Relaxed crystal structures

TbAs (Fm-3m), relaxed in PBE:
{"group": "Fm-3m", "cell": {"a": 5.846}, "sites": [["Tb", "4a", 0, 0, 0], ["As", "4b", 0.5, 0.5, 0.5]]}

TbSb (Fm-3m), relaxed in PBE:
{"group": "Fm-3m", "cell": {"a": 6.222}, "sites": [["Tb", "4a", 0, 0, 0], ["Sb", "4b", 0.5, 0.5, 0.5]]}
